Relaxed point defects in AgZn2AlSe4 (I-4)

Each is one defect in a periodic cell, named by the atoms that it adds and removes. Nearby atoms may have rearranged, and its site needn't be the most stable one. Unless it was free, the lattice is the bulk crystal's, which may come from another functional.

Zn in place of one Al atom (Ag12Al11Se48Zn25, charge -1), relaxed in r2SCAN:
96
Lattice="-8.5965 -8.5965 -5.7605 8.5965 -8.5965 -5.7605 5.731 -5.731 11.5209" pbc="T T T"
Zn -0.002 -14.324 -8.614
Se 1.382 -15.867 -7.266
Se -1.384 -12.778 -7.264
Se 4.359 -12.789 -7.293
Ag 2.867 -20.046 -5.754
Ag 2.866 -14.311 -5.765
Zn -5.719 -11.467 -5.761
Zn 5.741 -11.465 -5.76
Ag -2.862 -8.599 -5.757
Ag 2.861 -8.592 -5.756
Zn 0.043 -11.463 -5.744
Se 1.365 -12.827 -4.273
Se -7.057 -10.069 -4.25
Se 4.417 -10.06 -4.255
Se 4.397 -15.802 -4.238
Se 7.062 -12.866 -4.245
Se -1.334 -10.069 -4.246
Se -4.404 -7.126 -4.243
Se 1.322 -7.124 -4.236
Se 7.072 -7.116 -4.234
Zn 0.004 -14.337 -2.886
Al 5.717 -14.327 -2.876
Zn 2.852 -11.47 -2.93
Zn 8.601 -11.47 -2.893
Al -5.745 -8.589 -2.87
Al -0.004 -8.612 -2.878
Al 5.74 -8.6 -2.885
Zn -2.859 -5.736 -2.894
Zn 2.872 -5.741 -2.884
Zn 2.858 -17.178 -2.827
Zn -2.841 -11.479 -2.84
Se 4.276 -18.739 -1.501
Se 1.493 -15.7 -1.486
Se 7.209 -15.651 -1.512
Se -1.483 -12.958 -1.492
Se 4.254 -12.99 -1.521
Se -4.263 -9.91 -1.519
Se 1.483 -9.923 -1.52
Se 7.216 -9.936 -1.535
Se -1.474 -7.268 -1.519
Se 4.257 -7.276 -1.527
Se 1.476 -4.195 -1.524
Ag 5.733 -22.916 0.003
Zn 2.874 -20.058 0.007
Ag 5.737 -17.188 0.014
Zn 2.857 -14.37 -0.029
Zn -2.845 -14.279 -0.028
Zn 8.604 -14.321 0.002
Ag 5.725 -11.455 -0.01
Ag -0.005 -11.448 0.005
Zn -2.875 -8.587 0.008
Zn 2.874 -8.607 -0.004
Zn 8.556 -8.586 0.026
Ag 0.006 -5.736 -0.003
Ag 5.728 -5.734 -0.005
Se 1.543 -18.676 1.531
Se 7.271 -18.673 1.523
Se 4.204 -15.714 1.531
Se 9.931 -15.717 1.519
Se -4.199 -12.936 1.529
Se 1.541 -12.948 1.503
Se 7.274 -12.923 1.512
Se -1.541 -9.978 1.533
Se 4.182 -10.004 1.525
Se 9.934 -9.981 1.526
Se 1.544 -7.207 1.517
Se 7.221 -7.229 1.489
Se 4.197 -4.248 1.521
Zn 5.747 -8.592 2.844
Al 2.878 -17.197 2.885
Al 8.601 -17.193 2.88
Zn 0.008 -14.333 2.857
Zn 5.741 -14.323 2.868
Zn 11.464 -14.321 2.882
Al -2.864 -11.467 2.888
Al 2.853 -11.478 2.872
Al 8.603 -11.447 2.881
Zn 0.001 -8.594 2.878
Al 2.881 -5.733 2.88
Se 1.393 -15.864 4.238
Se 7.131 -15.85 4.226
Se -1.379 -12.8 4.239
Se 4.338 -12.795 4.238
Se 10.069 -12.787 4.249
Se 1.392 -10.135 4.244
Se 7.118 -10.137 4.246
Se 4.345 -7.063 4.243
Se 1.398 -4.4 4.24
Zn 0.006 -11.465 5.76
Zn 5.739 -11.47 5.752
Ag 2.871 -8.593 5.754
Ag 8.601 -8.603 5.768
Se 4.409 -10.074 7.271
Se 7.051 -7.116 7.27
Al 5.735 -8.59 8.633
Se 4.262 -7.265 10.004
